Relaxed structures: R-3m MgCN2(01-12) on I4/mmm Ba4As2O(001)

5 cells of MgCN2(01-12) on 3 of Ba4As2O(001), with [01-1-1] along [010]; the film is strained by +1.4% and −5.0% in the plane and +1.1% along its normal. The learned potential PET-MAD placed the film on the substrate, for up to three pairs of terminations. DFT then relaxed up to 6 Å on each side of the interface, with the rest of the substrate held and the rest of the film rigid, and the same atoms of each slab alone.

The interface (18 As, 36 Ba, 35 C, 35 Mg, 70 N and 9 O atoms), relaxed in r2SCAN+rVV10:
203
Lattice="5.1361 0 0 0 15.4082 0 0 0 56" pbc="T T F"
Ba 0.001 0.014 6.787
Ba 0.001 5.15 6.787
Ba 0.001 10.286 6.787
As 2.565 2.566 7.52
As 2.565 7.702 7.52
As 2.565 12.838 7.52
O 0.003 0.004 9.351
O 0.003 5.14 9.351
O 0.003 10.276 9.351
Ba 2.565 0.003 9.763
Ba 5.133 2.574 9.767
Ba 2.565 5.139 9.763
Ba 5.133 7.71 9.767
Ba 2.565 10.275 9.763
Ba 5.133 12.846 9.767
As 2.568 2.568 12.257
As 2.568 7.704 12.257
As 2.568 12.84 12.257
Ba 0 0 12.935
Ba 0 5.136 12.935
Ba 0 10.272 12.935
Ba 2.568 2.568 15.517
Ba 2.568 7.704 15.517
Ba 2.568 12.84 15.517
As 0 0 16.195
As 0 5.136 16.195
As 0 10.272 16.195
Ba 2.568 0 18.537
Ba 0 2.568 18.537
O 2.568 2.568 18.537
Ba 2.568 5.136 18.537
Ba 0 7.704 18.537
O 2.568 7.704 18.537
Ba 2.568 10.272 18.537
Ba 0 12.84 18.537
O 2.568 12.84 18.537
As 0 0 20.878
As 0 5.136 20.878
As 0 10.272 20.878
Ba 2.568 2.568 21.556
Ba 2.568 7.704 21.556
Ba 2.568 12.84 21.556
Ba 0 0 24.138
Ba 0 5.136 24.138
Ba 0 10.272 24.138
As 2.568 2.568 24.817
As 2.568 7.704 24.817
As 2.568 12.84 24.817
Ba 0.001 2.567 27.079
O 0.035 5.136 27.14
Ba 0.001 7.705 27.082
Ba 2.601 5.136 27.159
Ba 2.581 10.304 27.237
Ba 2.581 15.375 27.24
O 0.016 0.033 27.481
O 0.016 10.24 27.479
Ba 5.127 12.84 27.473
As 2.587 2.671 29.515
As 2.586 7.602 29.515
As 2.513 12.839 29.616
Ba 0.154 5.135 29.972
Ba 0.078 0.328 30.182
Ba 0.077 9.947 30.182
Mg 2.961 12.841 32.32
N 4.484 1.981 32.596
N 4.413 5.137 32.586
N 4.484 8.293 32.596
N 4.421 11.297 32.551
N 4.421 14.384 32.551
Mg 3.056 6.743 32.849
Mg 3.056 3.532 32.851
C 0.445 5.139 32.938
C 0.446 11.316 32.919
C 0.446 14.368 32.919
C 0.497 2.012 32.987
C 0.497 8.264 32.987
Mg 3.092 0.482 33.151
N 1.639 5.138 33.214
Mg 3.092 9.793 33.151
N 1.634 11.305 33.236
N 1.634 14.38 33.235
N 1.667 2.027 33.365
N 1.667 8.249 33.364
N 3.341 3.595 35.097
N 3.341 6.676 35.097
N 3.332 0.498 35.217
N 3.332 9.772 35.217
N 3.328 12.839 35.181
C 4.477 3.606 35.544
Mg 1.931 5.139 35.534
C 4.477 6.677 35.544
C 4.486 0.508 35.616
Mg 1.922 2.064 35.58
Mg 1.922 8.214 35.58
C 4.486 9.774 35.615
Mg 1.916 11.348 35.554
C 4.469 12.845 35.584
Mg 1.917 14.338 35.553
N 0.502 0.521 36.012
N 0.482 3.614 35.989
N 0.482 6.679 35.99
N 0.502 9.771 36.012
N 0.494 12.85 36.004
N 2.274 2.015 37.717
N 2.274 5.096 37.717
N 2.274 8.178 37.717
N 2.274 11.259 37.717
N 2.274 14.341 37.717
Mg 0.82 0.569 38.212
C 3.386 2.112 38.211
Mg 0.82 3.65 38.212
C 3.386 5.193 38.211
Mg 0.82 6.732 38.212
C 3.386 8.275 38.211
Mg 0.82 9.814 38.212
C 3.386 11.357 38.211
Mg 0.82 12.895 38.212
C 3.386 14.438 38.211
N 4.498 2.207 38.705
N 4.498 5.289 38.705
N 4.498 8.37 38.705
N 4.498 11.452 38.705
N 4.498 14.534 38.705
N 1.221 0.474 40.355
N 1.221 3.555 40.355
N 1.221 6.637 40.355
N 1.221 9.719 40.355
N 1.221 12.8 40.355
C 2.333 0.571 40.85
Mg 4.903 2.11 40.851
C 2.333 3.652 40.85
Mg 4.903 5.191 40.851
C 2.333 6.734 40.85
Mg 4.903 8.273 40.851
C 2.333 9.816 40.85
Mg 4.903 11.354 40.851
C 2.333 12.897 40.85
Mg 4.903 14.436 40.851
N 3.445 0.666 41.344
N 3.445 3.748 41.344
N 3.445 6.829 41.344
N 3.445 9.911 41.344
N 3.445 12.993 41.344
N 0.168 2.015 42.994
N 0.168 5.096 42.994
N 0.168 8.178 42.994
N 0.168 11.259 42.994
N 0.168 14.341 42.994
Mg 3.85 0.569 43.489
C 1.28 2.112 43.489
Mg 3.85 3.65 43.489
C 1.28 5.193 43.489
Mg 3.85 6.732 43.489
C 1.28 8.275 43.489
Mg 3.85 9.814 43.489
C 1.28 11.357 43.489
Mg 3.85 12.895 43.489
C 1.28 14.438 43.489
N 2.392 2.207 43.983
N 2.392 5.289 43.983
N 2.392 8.37 43.983
N 2.392 11.452 43.983
N 2.392 14.534 43.983
N 4.195 0.614 45.683
N 4.195 3.696 45.683
N 4.195 6.778 45.683
N 4.195 9.859 45.683
N 4.195 12.941 45.683
C 0.206 0.618 46.097
C 0.206 3.7 46.097
C 0.206 6.782 46.097
C 0.206 9.863 46.097
C 0.206 12.945 46.097
Mg 2.775 2.162 46.151
Mg 2.775 5.243 46.151
Mg 2.775 8.325 46.151
Mg 2.775 11.406 46.151
Mg 2.775 14.488 46.151
N 1.347 0.623 46.512
N 1.347 3.704 46.512
N 1.347 6.786 46.512
N 1.347 9.867 46.512
N 1.347 12.949 46.512
N 3.002 2.161 48.419
N 3.002 5.242 48.419
N 3.002 8.324 48.419
N 3.002 11.406 48.419
N 3.002 14.487 48.419
Mg 1.558 0.62 48.655
Mg 1.558 3.702 48.655
Mg 1.558 6.784 48.655
Mg 1.558 9.865 48.655
Mg 1.558 12.947 48.655
C 4.185 2.16 48.776
C 4.185 5.242 48.776
C 4.185 8.324 48.776
C 4.185 11.405 48.776
C 4.185 14.487 48.776
N 0.216 2.158 49.084
N 0.216 5.24 49.084
N 0.216 8.322 49.084
N 0.216 11.403 49.084
N 0.216 14.485 49.084

The strained slab of R-3m MgCN2(01-12) alone (35 C, 35 Mg and 70 N atoms), relaxed in r2SCAN+rVV10:
140
Lattice="5.1361 0 0 0 15.4082 0 0 0 30.24" pbc="T T F"
N 4.577 2.051 6.865
N 4.577 5.133 6.865
N 4.577 8.214 6.865
N 4.577 11.296 6.865
N 4.577 14.377 6.865
C 0.609 2.051 7.184
C 0.609 5.133 7.184
C 0.609 8.214 7.184
C 0.609 11.296 7.184
C 0.609 14.378 7.184
Mg 3.24 0.51 7.324
Mg 3.24 3.592 7.324
Mg 3.24 6.673 7.324
Mg 3.24 9.755 7.324
Mg 3.24 12.837 7.324
N 1.795 2.051 7.536
N 1.794 5.133 7.536
N 1.795 8.215 7.536
N 1.794 11.296 7.536
N 1.794 14.378 7.536
N 3.439 0.508 9.455
N 3.439 3.59 9.455
N 3.439 6.671 9.455
N 3.439 9.753 9.455
N 3.439 12.835 9.455
Mg 2.015 2.053 9.821
Mg 2.015 5.135 9.821
Mg 2.015 8.216 9.821
Mg 2.015 11.298 9.821
Mg 2.015 14.38 9.821
C 4.586 0.513 9.868
C 4.586 3.595 9.868
C 4.586 6.677 9.868
C 4.586 9.758 9.868
C 4.586 12.84 9.868
N 0.599 0.519 10.28
N 0.599 3.601 10.28
N 0.599 6.682 10.28
N 0.599 9.764 10.28
N 0.599 12.846 10.28
N 2.386 2.01 11.988
N 2.386 5.092 11.988
N 2.386 8.173 11.988
N 2.386 11.255 11.988
N 2.386 14.336 11.988
Mg 0.933 0.564 12.483
C 3.498 2.107 12.483
Mg 0.933 3.646 12.483
C 3.498 5.189 12.483
Mg 0.933 6.727 12.483
C 3.498 8.27 12.483
Mg 0.933 9.809 12.483
C 3.498 11.352 12.483
Mg 0.933 12.891 12.483
C 3.498 14.434 12.483
N 4.61 2.202 12.976
N 4.61 5.284 12.976
N 4.61 8.366 12.976
N 4.61 11.447 12.976
N 4.61 14.529 12.976
N 1.333 0.469 14.627
N 1.333 3.551 14.627
N 1.333 6.632 14.627
N 1.333 9.714 14.627
N 1.333 12.796 14.627
C 2.445 0.566 15.121
Mg 5.016 2.105 15.122
C 2.445 3.648 15.121
Mg 5.016 5.186 15.122
C 2.445 6.729 15.121
Mg 5.016 8.268 15.122
C 2.445 9.811 15.121
Mg 5.016 11.35 15.122
C 2.445 12.893 15.121
Mg 5.016 14.431 15.122
N 3.557 0.661 15.615
N 3.557 3.743 15.615
N 3.557 6.825 15.615
N 3.557 9.906 15.615
N 3.557 12.988 15.615
N 0.28 2.01 17.265
N 0.28 5.092 17.265
N 0.28 8.173 17.265
N 0.28 11.255 17.265
N 0.28 14.336 17.265
Mg 3.963 0.564 17.761
C 1.392 2.107 17.76
Mg 3.963 3.646 17.761
C 1.392 5.189 17.76
Mg 3.963 6.727 17.761
C 1.392 8.27 17.76
Mg 3.963 9.809 17.761
C 1.392 11.352 17.76
Mg 3.963 12.891 17.761
C 1.392 14.434 17.76
N 2.504 2.202 18.254
N 2.504 5.284 18.254
N 2.504 8.366 18.254
N 2.504 11.447 18.254
N 2.504 14.529 18.254
N 4.307 0.61 19.954
N 4.307 3.691 19.954
N 4.307 6.773 19.954
N 4.307 9.854 19.954
N 4.307 12.936 19.954
C 0.318 0.614 20.369
Mg 2.887 2.157 20.423
C 0.318 3.695 20.369
Mg 2.887 5.239 20.423
C 0.318 6.777 20.369
Mg 2.887 8.32 20.423
C 0.318 9.859 20.369
Mg 2.887 11.402 20.423
C 0.318 12.94 20.369
Mg 2.887 14.484 20.423
N 1.46 0.618 20.784
N 1.46 3.699 20.784
N 1.46 6.781 20.784
N 1.46 9.863 20.784
N 1.46 12.944 20.784
N 3.115 2.156 22.69
N 3.115 5.238 22.69
N 3.115 8.319 22.69
N 3.115 11.401 22.69
N 3.115 14.483 22.69
Mg 1.67 0.616 22.926
Mg 1.67 3.697 22.926
Mg 1.67 6.779 22.926
Mg 1.67 9.861 22.926
Mg 1.67 12.942 22.926
C 4.298 2.156 23.047
C 4.298 5.237 23.047
C 4.298 8.319 23.047
C 4.298 11.401 23.047
C 4.298 14.482 23.047
N 0.328 2.154 23.355
N 0.328 5.235 23.355
N 0.328 8.317 23.355
N 0.328 11.399 23.355
N 0.328 14.48 23.355
